Relaxed point defects in BiInNa2S4 (P2/c)

Each is one defect in a periodic cell, named by the atoms that it adds and removes. Nearby atoms may have rearranged, and its site needn't be the most stable one. Unless it was free, the lattice is the bulk crystal's, which may come from another functional.

One interstitial In atom (Bi6In7Na12S24, charge +2, atomic moments summing to 0.7 μB), loosely relaxed in r2SCAN+rVV10:
49
Lattice="-2.1944 -7.8713 6.4058 7.0259 -7.8713 0.012 4.8315 7.8713 6.4178" pbc="T T T"
Bi 6.223 -6.796 1.444
Na 3.107 -1.327 1.435
Na 2.948 -4.832 1.572
Na 1.945 1.031 2.483
S 0.605 -1.085 3.034
S 0.529 -4.77 3.188
S 7.539 -4.732 3.176
S 4.416 -2.992 3.17
S 4.242 -6.717 3.27
S 4.325 1.192 3.329
In 5.415 -12.666 4.734
Bi 5.42 -8.784 4.729
Na 1.967 -2.852 4.676
Na 1.897 -6.835 4.768
In 5.492 -4.8 4.764
Na 8.921 -2.905 4.778
Bi 5.446 -0.953 4.837
In 5.44 3.047 4.825
Na 1.989 1.059 5.268
S -0.455 -6.692 6.249
S 3.273 -12.606 6.35
S 6.532 -6.68 6.308
S 6.577 1.15 6.303
S 6.416 4.898 6.35
S 6.503 -10.819 6.393
S 3.248 -4.748 6.357
S 6.465 -2.965 6.411
S 3.299 3.151 6.391
S 3.214 -8.916 6.451
S 3.195 -1.065 6.507
S 10.134 -0.999 6.456
In 1.044 -4.515 7.746
In 4.331 -10.756 7.991
Na 7.839 -8.716 8.036
Bi 4.351 -6.829 7.99
Na 7.821 -4.809 8.036
In 4.385 -2.874 8.006
Na 7.79 -0.925 7.99
Bi 4.366 1.093 8.005
In 4.312 4.952 7.975
S 5.465 -8.873 9.484
S 2.159 -2.96 9.536
S 5.458 -1.006 9.534
S 5.315 -4.748 9.579
S 9.223 -2.939 9.594
S 9.117 -6.683 9.7
Na 6.698 -6.795 11.139
Na 6.736 -2.904 11.15
Bi 3.227 -0.89 11.191

S in place of one Na atom (Bi6In6Na11S25, charge +1), loosely relaxed in r2SCAN+rVV10:
48
Lattice="-2.1944 -7.8713 6.4058 7.0259 -7.8713 0.012 4.8315 7.8713 6.4178" pbc="T T T"
Bi 6.382 -6.874 1.627
Na 2.95 -4.9 1.622
Na 2.952 -0.961 1.599
S 0.586 -1.094 3.114
S 4.168 -6.85 3.244
S 0.449 -4.847 3.205
S 4.298 -2.979 3.167
S 4.189 1.351 3.192
S 7.291 -4.862 3.286
In 5.274 -4.945 4.723
Na 8.909 -3.034 4.746
In 5.349 -12.747 4.814
Bi 5.393 -8.939 4.835
Na 1.853 -6.868 4.815
Na 1.827 -3.008 4.842
Bi 5.414 -1.094 4.812
Na 1.854 1.027 4.779
In 5.595 2.986 5.008
S -0.546 -6.88 6.247
S 6.568 -6.786 6.329
S 3.366 -4.855 6.309
S 6.433 -2.926 6.329
S 6.564 1.048 6.34
S 3.332 3.061 6.342
S 3.222 -12.722 6.391
S 6.389 -10.953 6.432
S 6.456 4.903 6.449
S 3.138 -8.934 6.512
S 3.145 -1.107 6.464
S 10.141 -1.121 6.506
Na 7.78 -8.872 7.947
Bi 4.385 -6.868 7.92
In 4.34 -2.988 7.926
In 4.259 -10.87 7.99
Na 7.83 -4.894 7.994
Na 7.783 -0.998 8.042
Bi 4.275 0.981 8.01
In 4.283 4.9 8.024
S 1.12 -4.837 8.73
S 2.15 -3.208 9.439
S 5.445 -9.002 9.515
S 5.375 -1.117 9.504
S 5.328 -4.815 9.632
S 9.172 -3.034 9.602
S 9.06 -6.779 9.699
Na 6.709 -6.915 11.214
Na 6.724 -2.943 11.225
Bi 3.176 -0.903 11.304

S in place of one Na atom (Bi6In6Na11S25, charge +3), loosely relaxed in r2SCAN+rVV10:
48
Lattice="-2.1944 -7.8713 6.4058 7.0259 -7.8713 0.012 4.8315 7.8713 6.4178" pbc="T T T"
Bi 6.424 -6.852 1.627
Na 3.01 -4.893 1.589
Na 2.963 -0.98 1.631
S 0.579 -1.11 3.099
S 0.468 -4.864 3.227
S 7.475 -4.795 3.18
S 4.325 -3.032 3.19
S 4.219 -6.781 3.274
S 4.237 1.208 3.319
Bi 5.384 -1.062 4.718
Na 1.805 1.071 4.749
Bi 5.403 -8.834 4.85
Na 1.897 -6.902 4.818
In 5.371 -4.913 4.784
Na 1.836 -2.976 4.792
Na 8.864 -2.951 4.816
In 5.497 -12.546 4.986
In 5.49 2.776 4.981
S -0.542 -6.783 6.201
S 3.275 -12.744 6.332
S 6.478 -6.765 6.275
S 3.263 -4.759 6.435
S 6.418 -3.013 6.364
S 3.319 3.064 6.356
S 6.394 4.829 6.389
S 6.446 -10.817 6.504
S 3.13 -8.955 6.528
S 10.158 -1.086 6.51
S 6.546 0.993 6.458
S 2.862 -1.059 6.667
Na 7.786 -4.919 7.937
In 4.254 -10.852 7.991
Bi 4.252 -6.856 7.976
Na 0.723 -4.937 7.97
In 4.471 -3.066 8.011
In 4.235 4.926 8.024
Na 7.831 -1.072 8.077
Bi 4.42 1.084 8.055
S 1.43 -1.033 8.175
S 1.933 -2.717 9.286
S 8.792 -7.218 9.377
S 5.382 -1.129 9.49
S 5.257 -8.938 9.647
S 9.193 -3.185 9.63
S 5.25 -4.828 9.703
Na 6.732 -2.961 11.228
Na 6.667 -6.941 11.26
Bi 3.237 -1.022 11.36

S in place of one Na atom (Bi6In6Na11S25, charge -1), loosely relaxed in r2SCAN+rVV10:
48
Lattice="-2.1944 -7.8713 6.4058 7.0259 -7.8713 0.012 4.8315 7.8713 6.4178" pbc="T T T"
Na 2.998 -4.857 1.611
Bi 6.71 -6.765 1.71
Na 2.983 -1.095 1.697
S 0.48 -4.705 3.11
S 4.333 -6.73 3.221
S 4.334 -2.964 3.229
S 0.574 -1.095 3.179
S 7.39 -4.772 3.387
S 4.325 1.057 3.487
In 5.272 -12.581 4.745
Na 2.017 -6.85 4.752
Na 8.917 -2.967 4.828
Na 1.871 1.023 4.824
Bi 5.38 -8.851 4.87
In 5.35 -4.861 4.869
Na 1.832 -2.986 4.907
Bi 5.409 -1.004 4.894
In 5.412 2.964 4.855
S -0.511 -6.685 5.7
S 6.375 -10.869 6.429
S 6.519 -6.83 6.372
S 3.307 -4.837 6.37
S 6.585 1.111 6.394
S 3.253 3.043 6.417
S 6.428 4.882 6.396
S 3.267 -12.658 6.452
S 3.103 -8.925 6.524
S 6.449 -3.052 6.507
S 3.153 -1.08 6.53
S 10.184 -1.088 6.514
S 0.205 -6.354 7.6
Na 7.787 -8.915 8.004
Bi 4.239 -6.848 8.042
Na 7.782 -4.923 8.015
In 4.307 -2.991 8.009
Na 7.811 -0.938 8.011
Bi 4.293 1.04 8.046
In 4.268 4.95 7.973
In 4.283 -10.813 8.05
S 5.428 -1.114 9.512
S 5.444 -8.941 9.551
S 2.146 -3.144 9.551
S 9.116 -2.985 9.572
S 9.027 -6.781 9.661
S 5.337 -4.846 9.66
Bi 3.08 -1.136 11.098
Na 6.695 -2.939 11.243
Na 6.746 -6.853 11.279

S in place of one Na atom (Bi6In6Na11S25, charge -3), loosely relaxed in r2SCAN+rVV10:
48
Lattice="-2.1944 -7.8713 6.4058 7.0259 -7.8713 0.012 4.8315 7.8713 6.4178" pbc="T T T"
Bi 6.457 -6.818 1.591
Na 2.979 -0.961 1.65
Na 2.958 -4.853 1.661
S 0.598 -1.035 3.144
S 7.498 -4.809 3.184
S 0.602 -4.745 3.205
S 4.189 -6.802 3.272
S 4.272 -2.987 3.29
S 4.221 1.081 3.307
In 5.474 -12.756 4.735
Na 8.938 -2.927 4.707
Bi 5.388 -8.853 4.804
Na 1.819 -6.835 4.765
In 5.296 -4.793 4.801
Na 1.808 -2.897 4.886
Na 1.854 0.969 4.86
In 5.547 2.93 4.869
Bi 5.301 -0.868 5.005
S 6.416 -6.589 6.174
S 6.287 -11.034 6.31
S 6.777 1.149 6.256
S -0.461 -6.855 6.39
S 3.157 -4.808 6.425
S 3.292 2.979 6.406
S 3.146 -12.692 6.486
S 3.095 -8.945 6.459
S 6.379 -2.985 6.478
S 10.197 -1.122 6.501
S 6.471 4.906 6.476
S 2.455 -1.091 7.05
Bi 4.283 0.748 7.729
In 4.221 -10.829 8.021
Na 7.84 -4.97 7.993
Na 0.754 -4.769 8.034
In 4.205 -2.986 8.035
Na 7.816 -0.985 8.006
In 4.335 4.826 8.047
Bi 4.301 -6.912 8.052
S 7.678 -8.973 8.21
S 5.299 -8.999 9.486
S 9.168 -2.939 9.545
S 5.451 -1.128 9.534
S 5.428 -4.899 9.568
S 9.187 -6.618 9.839
S 2.263 -3.248 9.838
Na 6.783 -7.03 11.019
Na 6.727 -3.004 11.195
Bi 3.185 -0.981 11.182

S in place of one Na atom (Bi6In6Na11S25, charge +2, atomic moments summing to 0.7 μB), loosely relaxed in r2SCAN+rVV10:
48
Lattice="-2.1944 -7.8713 6.4058 7.0259 -7.8713 0.012 4.8315 7.8713 6.4178" pbc="T T T"
Bi 6.414 -6.882 1.64
Na 2.96 -4.913 1.613
Na 2.947 -1.001 1.588
S 0.6 -1.089 3.128
S 0.454 -4.848 3.191
S 4.347 -3.029 3.175
S 4.093 1.37 3.175
S 4.21 -6.824 3.271
S 7.411 -4.872 3.273
In 5.329 -4.944 4.727
In 5.36 -12.747 4.805
Bi 5.383 -8.961 4.81
Na 1.863 -6.87 4.803
Na 1.829 -3.008 4.825
Na 8.88 -2.983 4.81
Bi 5.421 -1.109 4.799
Na 1.797 0.985 4.836
In 5.589 2.998 5.035
S -0.539 -6.894 6.225
S 3.364 -4.823 6.344
S 6.443 -2.925 6.315
S 6.555 1.04 6.322
S 3.324 3.052 6.331
S 3.246 -12.727 6.394
S 6.402 -10.957 6.425
S 6.497 -6.749 6.383
S 6.447 4.907 6.447
S 3.144 -8.938 6.514
S 3.143 -1.115 6.469
S 10.161 -1.108 6.52
Na 7.77 -8.862 7.944
Bi 4.361 -6.891 7.922
In 4.36 -2.956 7.922
In 4.287 -10.885 7.985
Na 7.826 -4.885 8.017
Na 7.797 -0.979 8.048
Bi 4.268 0.993 8.016
In 4.289 4.905 8.032
S 1.168 -4.87 8.606
S 5.435 -8.981 9.498
S 2.023 -3.225 9.454
S 5.376 -1.124 9.498
S 5.258 -4.79 9.618
S 9.172 -3.022 9.606
S 9.058 -6.772 9.697
Na 6.711 -6.907 11.216
Na 6.723 -2.954 11.234
Bi 3.177 -0.903 11.29

S in place of one Na atom (Bi6In6Na11S25, charge -4, atomic moments summing to 0.7 μB), loosely relaxed in r2SCAN+rVV10:
48
Lattice="-2.1944 -7.8713 6.4058 7.0259 -7.8713 0.012 4.8315 7.8713 6.4178" pbc="T T T"
Bi 6.482 -6.832 1.567
Na 2.939 -4.932 1.628
Na 3.011 -0.97 1.641
S 7.53 -4.815 3.116
S 0.624 -1.039 3.129
S 4.21 -6.848 3.22
S 0.628 -4.708 3.217
S 4.212 -3.043 3.263
S 4.254 1.04 3.331
Na 8.974 -2.893 4.641
In 5.558 -12.722 4.787
Bi 5.392 -8.833 4.785
Na 1.858 -6.835 4.765
In 5.313 -4.757 4.777
Na 1.853 1.031 4.825
In 5.524 2.893 4.818
Na 1.827 -2.866 4.973
Bi 5.235 -1.004 5.118
S 6.418 -6.549 6.071
S 6.669 -3.048 6.315
S 6.705 1.053 6.26
S 6.333 -10.99 6.378
S -0.412 -6.85 6.412
S 3.158 -4.931 6.365
S 3.313 2.993 6.412
S 3.161 -12.702 6.471
S 3.129 -8.973 6.458
S 10.225 -1.138 6.5
S 6.497 4.851 6.453
S 2.109 -0.814 7.122
Bi 4.177 0.754 7.788
In 4.166 -2.835 7.869
In 4.205 -10.846 8.01
Na 7.831 -5.048 8.024
Na 0.824 -4.842 8.031
Na 7.817 -1.043 7.979
In 4.339 4.833 8.033
Bi 4.401 -6.917 8.069
S 7.357 -8.672 8.343
S 5.055 -9.037 9.64
S 5.443 -4.951 9.62
S 9.191 -2.973 9.566
S 5.536 -1.017 9.632
S 2.255 -3.206 9.795
S 9.234 -6.59 9.936
Na 6.766 -7.099 10.98
Na 6.74 -3.013 11.164
Bi 3.27 -1.011 11.181

S in place of one Bi atom (Bi5In6Na12S25, charge +1), loosely relaxed in r2SCAN+rVV10:
48
Lattice="-2.1944 -7.8713 6.4058 7.0259 -7.8713 0.012 4.8315 7.8713 6.4178" pbc="T T T"
Na 2.897 -4.865 1.596
Na 2.894 -0.937 1.599
S 6.217 -6.367 1.758
S 4.525 -6.675 3.012
S 7.384 -5.058 2.975
S 0.584 -1.147 3.148
S 0.548 -4.87 3.163
S 4.401 -3.081 3.208
S 4.246 1.084 3.293
Bi 5.517 -8.962 4.738
In 5.527 -12.862 4.756
Na 1.886 -2.993 4.78
Bi 5.376 -0.979 4.824
Na 1.871 0.924 4.783
In 5.358 3.018 4.811
Na 1.771 -6.91 4.86
In 5.366 -4.823 4.92
Na 8.96 -2.897 4.888
S 6.523 -6.756 6.261
S -0.557 -6.735 6.334
S 6.511 1.096 6.31
S 6.335 -10.904 6.427
S 3.245 -4.91 6.36
S 6.442 -3.049 6.412
S 3.247 3.046 6.394
S 6.427 4.84 6.424
S 3.06 -8.974 6.49
S 3.156 -1.149 6.498
S 10.175 -1.075 6.551
S 3.285 -12.93 6.677
In 4.228 -10.652 7.997
Na 7.833 -8.856 8.044
Bi 4.274 -6.867 8.011
Na 0.809 -4.904 7.967
Na 7.816 -4.93 8.02
Na 7.812 -1.031 7.973
Bi 4.286 0.996 8.028
In 4.286 4.951 7.995
In 4.294 -2.943 8.087
S 5.462 -9.025 9.531
S 5.476 -1.049 9.495
S 5.314 -4.85 9.614
S 2.151 -3.051 9.591
S 9.047 -6.777 9.746
S 9.184 -3.136 9.717
Na 6.634 -2.909 11.173
Na 6.695 -6.972 11.255
Bi 3.129 -0.925 11.352

S in place of one In atom (Bi6In5Na12S25, charge +1), loosely relaxed in r2SCAN+rVV10:
48
Lattice="-2.1944 -7.8713 6.4058 7.0259 -7.8713 0.012 4.8315 7.8713 6.4178" pbc="T T T"
Bi 6.485 -6.893 1.631
Na 2.947 -4.918 1.601
Na 2.951 -0.993 1.587
S 7.461 -4.691 3.104
S 4.473 -3.058 3.062
S 0.601 -1.086 3.124
S 0.505 -4.822 3.215
S 4.239 -6.792 3.332
S 4.241 1.1 3.277
In 5.42 -12.754 4.816
Bi 5.369 -8.892 4.838
Na 1.847 -6.857 4.801
In 5.383 -4.901 4.818
Na 1.84 -2.962 4.832
Na 8.903 -2.97 4.818
Bi 5.407 -1.005 4.784
Na 1.904 0.959 4.825
In 5.371 2.987 4.798
S -0.507 -6.773 6.324
S 6.55 -6.754 6.294
S 6.515 1.076 6.308
S 3.259 -4.818 6.371
S 6.406 -3.032 6.403
S 3.25 3.035 6.398
S 6.394 4.826 6.427
S 3.303 -12.556 6.549
S 6.317 -10.922 6.53
S 3.147 -1.09 6.49
S 10.16 -1.064 6.522
S 3.174 -9.095 6.587
S 4.244 -10.913 8.016
Na 7.812 -8.86 8.022
Bi 4.287 -6.873 8.017
Na 0.79 -4.904 8.005
Na 7.792 -4.891 8.029
In 4.292 -2.976 8.013
Na 7.801 -0.998 8.035
Bi 4.27 1.008 8.024
In 4.277 4.885 8.017
S 5.398 -9.047 9.447
S 5.434 -1.09 9.531
S 5.316 -4.863 9.623
S 2.169 -3.026 9.598
S 9.195 -3.042 9.642
S 9.053 -6.746 9.767
Na 6.666 -6.924 11.197
Na 6.689 -2.978 11.213
Bi 3.196 -1.015 11.211

Na in place of one S atom (Bi6In6Na13S23, charge +1), loosely relaxed in r2SCAN+rVV10:
48
Lattice="-2.1944 -7.8713 6.4058 7.0259 -7.8713 0.012 4.8315 7.8713 6.4178" pbc="T T T"
Na 2.935 -0.95 1.481
Bi 6.448 -6.913 1.626
Na 2.922 -4.922 1.58
S 4.257 -2.894 3.049
S 0.621 -1.078 3.078
S 0.444 -4.867 3.197
S 4.192 -6.783 3.347
S 4.383 1.029 3.281
S 7.403 -4.958 3.365
Na 2.161 0.606 4.503
In 5.002 -4.693 4.597
In 5.36 -12.729 4.808
Na 1.804 -6.913 4.8
Na 1.788 -2.993 4.801
Na 8.891 -2.989 4.804
Bi 5.416 -0.95 4.773
In 5.351 2.917 4.81
Bi 5.497 -8.716 5.01
Na 7.487 -5.805 6.082
S -0.568 -6.796 6.303
S 3.25 -12.677 6.42
S 3.184 -4.88 6.4
S 6.359 -3.289 6.413
S 6.498 1.052 6.352
S 3.131 2.918 6.383
S 6.298 4.789 6.431
S 6.417 -10.923 6.47
S 3.227 -8.896 6.485
S 3.114 -1.147 6.506
S 10.116 -1.132 6.519
Bi 4.539 -6.909 7.827
In 4.293 -10.866 7.995
Na 0.735 -4.977 8.027
In 4.261 -3.053 8.04
Bi 4.216 0.963 8.026
In 4.216 4.866 8.046
Na 7.848 -9.063 8.119
Na 7.773 -1.005 8.064
Na 7.723 -4.642 8.544
S 5.432 -9.015 9.507
S 5.384 -1.145 9.524
S 2.124 -3.121 9.626
S 8.988 -6.801 9.69
S 5.301 -4.845 9.68
S 9.256 -2.949 9.681
Bi 3.121 -1.048 11.212
Na 6.663 -6.915 11.253
Na 6.659 -2.934 11.295

Na in place of one S atom (Bi6In6Na13S23, charge +3), loosely relaxed in r2SCAN+rVV10:
48
Lattice="-2.1944 -7.8713 6.4058 7.0259 -7.8713 0.012 4.8315 7.8713 6.4178" pbc="T T T"
Na 2.911 -1.011 1.458
Bi 6.421 -6.924 1.625
Na 2.913 -4.942 1.576
S 4.248 -2.916 3.068
S 0.583 -1.122 3.101
S 4.497 1.016 3.122
S 0.391 -4.849 3.197
S 4.181 -6.823 3.353
S 7.4 -5 3.413
Na 2.229 0.595 4.37
In 5.003 -4.714 4.56
Na 1.797 -6.945 4.799
Na 1.793 -3.02 4.807
Na 8.92 -2.952 4.768
Bi 5.465 -1.054 4.845
In 5.385 -12.833 4.87
Bi 5.432 -8.876 4.899
In 5.407 2.977 4.857
Na 7.68 -5.617 6.067
S -0.556 -6.848 6.323
S 6.478 1.057 6.321
S 3.253 -12.711 6.416
S 3.206 -4.895 6.409
S 6.344 -3.265 6.432
S 3.1 -1.097 6.433
S 3.21 2.979 6.375
S 6.356 4.842 6.416
S 6.394 -10.951 6.464
S 3.159 -8.939 6.491
S 10.119 -1.152 6.546
In 4.249 -10.862 7.969
Bi 4.346 -6.901 7.997
Na 0.732 -4.962 7.991
In 4.221 -3.032 8.04
Na 7.747 -0.928 8.038
Bi 4.211 0.97 8.026
In 4.287 4.885 8.014
Na 7.89 -9.115 8.161
Na 7.709 -4.492 8.659
S 5.42 -9.028 9.49
S 5.358 -1.158 9.5
S 8.967 -6.732 9.65
S 2.131 -3.153 9.626
S 5.274 -4.877 9.666
S 9.26 -2.781 9.816
Bi 3.121 -1.041 11.203
Na 6.668 -6.919 11.253
Na 6.603 -2.927 11.351

Na in place of one S atom (Bi6In6Na13S23, charge -1), loosely relaxed in r2SCAN+rVV10:
48
Lattice="-2.1944 -7.8713 6.4058 7.0259 -7.8713 0.012 4.8315 7.8713 6.4178" pbc="T T T"
Na 3.041 -4.905 1.482
Bi 6.481 -6.832 1.601
Na 2.946 -1.076 1.58
S 0.665 -4.899 2.945
S 4.62 -3.081 3.095
S 0.563 -1.236 3.166
S 4.255 -6.868 3.394
S 7.584 -5.056 3.413
S 4.179 0.997 3.381
Na 2.292 -3.098 4.273
Bi 5.2 -9.029 4.795
Na 1.789 -6.865 4.77
In 5.408 -4.937 4.831
Na 8.822 -2.945 4.802
Bi 5.405 -1.032 4.822
In 5.292 2.988 4.803
In 5.527 -12.485 4.927
Na 1.8 0.851 4.893
S 6.481 1.108 6.308
S 6.362 4.851 6.333
S 2.987 -8.853 6.372
S -0.457 -6.952 6.414
S 6.446 -6.863 6.42
S 3.097 -4.802 6.37
S 6.345 -3.088 6.443
S 3.185 3.066 6.382
S 3.194 -12.793 6.475
Na 0.633 -2.798 6.539
S 2.917 -1.184 6.484
S 10.155 -1.062 6.479
In 4.678 -10.848 7.882
Na 7.729 -0.91 7.936
Bi 4.202 -6.917 7.987
Na 7.722 -4.884 8.035
In 4.16 -2.959 7.987
Bi 4.278 1.064 8.005
In 4.242 4.904 7.98
Na 0.661 -5.214 8.253
Na 7.83 -8.394 8.415
S 9.013 -2.856 9.407
S 1.984 -3.023 9.519
S 5.368 -1.083 9.465
S 5.166 -4.789 9.589
S 5.449 -8.651 9.774
S 9.151 -6.546 9.816
Na 6.685 -2.997 11.201
Bi 3.166 -0.932 11.243
Na 6.711 -6.726 11.298

Na in place of one S atom (Bi6In6Na13S23, charge -3), loosely relaxed in r2SCAN+rVV10:
48
Lattice="-2.1944 -7.8713 6.4058 7.0259 -7.8713 0.012 4.8315 7.8713 6.4178" pbc="T T T"
Bi 6.368 -6.889 1.693
Na 2.863 -4.913 1.662
Na 2.822 -1.051 1.702
S 7.59 -4.667 2.889
S 4.3 -3.039 3.2
S 4.401 1.034 3.186
S 4.131 -6.841 3.277
S 0.466 -5.077 3.39
S 0.791 -0.537 3.705
Na 2.164 1.666 4.175
In 5.277 -12.776 4.796
Na 1.818 -2.974 4.768
Bi 5.271 -1.034 4.806
In 5.411 2.883 4.811
Na 1.837 -6.958 4.867
Na 8.773 -2.938 4.939
Bi 5.406 -8.749 5.009
In 5.65 -5.07 5.036
S 6.547 4.772 6.215
S -0.615 -6.874 6.308
S 9.947 -0.84 6.306
S 6.475 1.101 6.319
S 3.167 -12.775 6.44
S 6.364 -10.906 6.384
Na 7.971 -7.203 6.417
S 3.171 -4.831 6.43
S 3.045 2.866 6.359
S 2.988 -8.963 6.532
S 6.45 -2.756 6.58
S 3.007 -1.195 6.653
Bi 4.491 -6.958 7.74
Na 0.806 -4.961 7.806
In 4.137 -10.822 7.951
In 4.268 -3.045 8.021
Na 7.765 -4.633 8.092
Na 7.817 -0.96 8.132
Bi 4.233 0.991 8.061
In 4.258 5.055 8.176
Na 7.69 -9.389 8.329
S 5.313 -8.962 9.548
S 5.364 -4.894 9.521
S 8.925 -6.854 9.56
S 5.332 -1.111 9.561
S 2.113 -3.219 9.699
S 8.963 -3.115 9.826
Na 6.605 -6.812 11.141
Na 6.652 -2.999 11.198
Bi 3.083 -1.087 11.29

Na in place of one S atom (Bi6In6Na13S23, charge +2, atomic moments summing to 0.5 μB), relaxed in r2SCAN+rVV10:
48
Lattice="-2.1944 -7.8713 6.4058 7.0259 -7.8713 0.012 4.8315 7.8713 6.4178" pbc="T T T"
Na 2.917 -0.984 1.46
Bi 6.435 -6.913 1.626
Na 2.919 -4.931 1.579
S 4.248 -2.904 3.062
S 0.606 -1.093 3.097
S 0.418 -4.856 3.195
S 4.465 1.02 3.19
S 4.186 -6.807 3.352
S 7.4 -4.968 3.375
Na 2.223 0.612 4.437
In 4.999 -4.707 4.583
In 5.375 -12.779 4.844
Na 1.799 -6.933 4.803
Na 1.792 -3.009 4.808
Na 8.903 -2.979 4.792
Bi 5.443 -1.003 4.806
In 5.374 2.942 4.826
Bi 5.461 -8.81 4.947
Na 7.555 -5.752 6.064
S -0.564 -6.822 6.313
S 6.487 1.057 6.339
S 3.249 -12.695 6.418
S 3.189 -4.891 6.413
S 6.35 -3.279 6.414
S 3.156 2.942 6.377
S 6.323 4.812 6.42
S 6.408 -10.937 6.47
S 3.194 -8.925 6.492
S 3.109 -1.123 6.473
S 10.115 -1.143 6.534
Bi 4.452 -6.9 7.912
In 4.272 -10.866 7.988
Na 0.726 -4.978 8.017
In 4.241 -3.038 8.038
Bi 4.212 0.967 8.023
In 4.249 4.88 8.034
Na 7.862 -9.068 8.14
Na 7.756 -0.967 8.055
Na 7.729 -4.553 8.585
S 5.428 -9.02 9.507
S 5.369 -1.151 9.513
S 2.124 -3.133 9.622
S 8.982 -6.755 9.676
S 5.294 -4.86 9.665
S 9.269 -2.853 9.762
Bi 3.119 -1.043 11.208
Na 6.666 -6.914 11.253
Na 6.633 -2.933 11.322

Na in place of one Bi atom (Bi5In6Na13S24, charge -2), loosely relaxed in r2SCAN+rVV10:
48
Lattice="-2.1944 -7.8713 6.4058 7.0259 -7.8713 0.012 4.8315 7.8713 6.4178" pbc="T T T"
Na 6.468 -6.86 1.61
Na 3.025 -4.933 1.594
Na 2.921 -0.96 1.598
S 0.582 -1.101 3.127
S 0.45 -4.835 3.189
S 4.33 -3.019 3.202
S 4.21 -6.791 3.34
S 7.495 -4.798 3.252
S 4.235 1.09 3.299
Bi 5.408 -8.833 4.732
In 5.397 -4.935 4.746
Na 1.827 1.006 4.738
Na 1.869 -6.885 4.812
Na 1.838 -2.964 4.788
Na 8.904 -2.972 4.817
Bi 5.382 -1.029 4.815
In 5.378 2.998 4.808
In 5.366 -12.781 4.9
S -0.488 -6.808 6.266
S 6.548 -6.79 6.344
S 6.523 1.106 6.32
S 3.248 -12.679 6.379
S 6.44 -10.905 6.436
S 3.27 -4.819 6.402
S 6.399 -3.038 6.427
S 3.257 3.029 6.409
S 6.421 4.837 6.426
S 3.139 -8.953 6.55
S 3.124 -1.095 6.49
S 10.177 -1.113 6.484
In 4.297 -10.942 7.992
Na 7.794 -8.884 8.024
Bi 4.287 -6.883 7.994
Na 0.692 -4.94 8.015
Na 7.787 -4.889 8.025
In 4.283 -2.973 8.024
Na 7.846 -0.95 8.021
Bi 4.29 1.011 8.022
In 4.282 4.969 8.016
S 5.424 -8.946 9.534
S 5.446 -1.098 9.502
S 5.32 -4.826 9.642
S 2.16 -3.063 9.586
S 9.182 -3.033 9.608
S 9.052 -6.778 9.702
Na 6.723 -2.959 11.241
Na 6.738 -6.865 11.286
Bi 3.164 -0.947 11.312

Bi in place of one S atom (Bi7In6Na12S23, charge -1), loosely relaxed in r2SCAN+rVV10:
48
Lattice="-2.1944 -7.8713 6.4058 7.0259 -7.8713 0.012 4.8315 7.8713 6.4178" pbc="T T T"
Na 2.957 -4.847 1.546
Bi 6.406 -6.83 1.596
Na 2.941 -1.004 1.592
S 0.527 -4.831 3.102
S 0.564 -1.091 3.08
S 4.157 -6.65 3.214
S 4.425 -3 3.172
S 7.492 -4.927 3.299
S 4.251 1.018 3.376
Na 2.089 -2.961 4.589
In 5.326 -12.754 4.784
Bi 5.365 -8.904 4.817
Na 1.846 -6.857 4.798
In 5.372 -4.942 4.819
Na 8.883 -2.995 4.795
Na 1.834 0.928 4.835
In 5.377 2.982 4.806
Bi 5.447 -1.014 4.858
S -0.496 -6.901 6.342
S 6.533 1.108 6.336
S 3.127 -12.745 6.382
S 6.499 -6.806 6.354
S 3.247 -4.845 6.39
S 6.411 -3.073 6.444
S 3.241 3.024 6.385
S 6.394 4.848 6.394
Bi 6.692 -10.917 6.496
S 3.064 -8.899 6.483
S 3.14 -1.102 6.506
S 10.145 -1.104 6.489
In 4.258 -10.86 7.994
Bi 4.284 -6.911 8.014
Na 7.779 -4.899 8.02
In 4.251 -2.989 8.01
Na 7.792 -0.963 8.024
Bi 4.324 1.03 7.999
In 4.245 4.899 8.007
Na 7.897 -8.656 8.182
Na 0.833 -5.164 8.179
S 9.116 -2.999 9.527
S 5.422 -1.095 9.515
S 5.466 -8.869 9.628
S 5.294 -4.827 9.623
S 2.138 -3.075 9.605
S 9.089 -6.716 9.731
Na 6.695 -6.85 11.241
Na 6.708 -2.958 11.199
Bi 3.204 -1.003 11.257

Bi in place of one Na atom (Bi7In6Na11S24, charge +2), loosely relaxed in r2SCAN+rVV10:
48
Lattice="-2.1944 -7.8713 6.4058 7.0259 -7.8713 0.012 4.8315 7.8713 6.4178" pbc="T T T"
Bi 6.465 -6.903 1.59
Na 2.967 -4.916 1.576
Na 2.991 -1.087 1.607
S 0.608 -1.087 3.097
S 0.482 -4.844 3.225
S 7.642 -4.816 3.17
S 4.397 -3.115 3.215
S 4.284 -6.784 3.318
S 4.176 1.093 3.285
Na 1.881 -6.919 4.748
In 5.361 -12.744 4.754
Bi 5.379 -8.855 4.766
In 5.358 -4.911 4.834
Na 1.893 -2.942 4.755
Na 8.883 -2.932 4.886
Bi 5.396 -1.061 4.855
Na 1.856 0.957 4.866
In 5.402 2.96 4.874
S -0.436 -6.813 6.319
S 6.491 -6.72 6.32
S 6.53 1.058 6.311
S 3.31 -12.703 6.398
S 6.472 -10.903 6.428
S 3.16 -4.817 6.444
S 6.387 -3.04 6.387
S 3.257 3.04 6.396
S 6.414 4.832 6.413
S 3.153 -8.967 6.488
S 3.146 -1.115 6.517
S 10.18 -1.065 6.534
In 4.268 -10.829 7.987
Na 7.801 -8.786 8.019
Bi 4.308 -6.902 8.017
Bi 0.76 -4.916 8.022
Na 7.793 -4.888 8.037
In 4.291 -2.955 8.03
Na 7.786 -0.994 8.017
Bi 4.28 1.013 8.01
In 4.306 4.876 8.01
S 5.424 -8.975 9.509
S 5.417 -1.107 9.525
S 5.256 -4.818 9.623
S 2.093 -3.01 9.62
S 9.196 -3.005 9.604
S 9.077 -6.773 9.73
Na 6.699 -6.877 11.215
Na 6.706 -2.986 11.219
Bi 3.188 -1.019 11.229
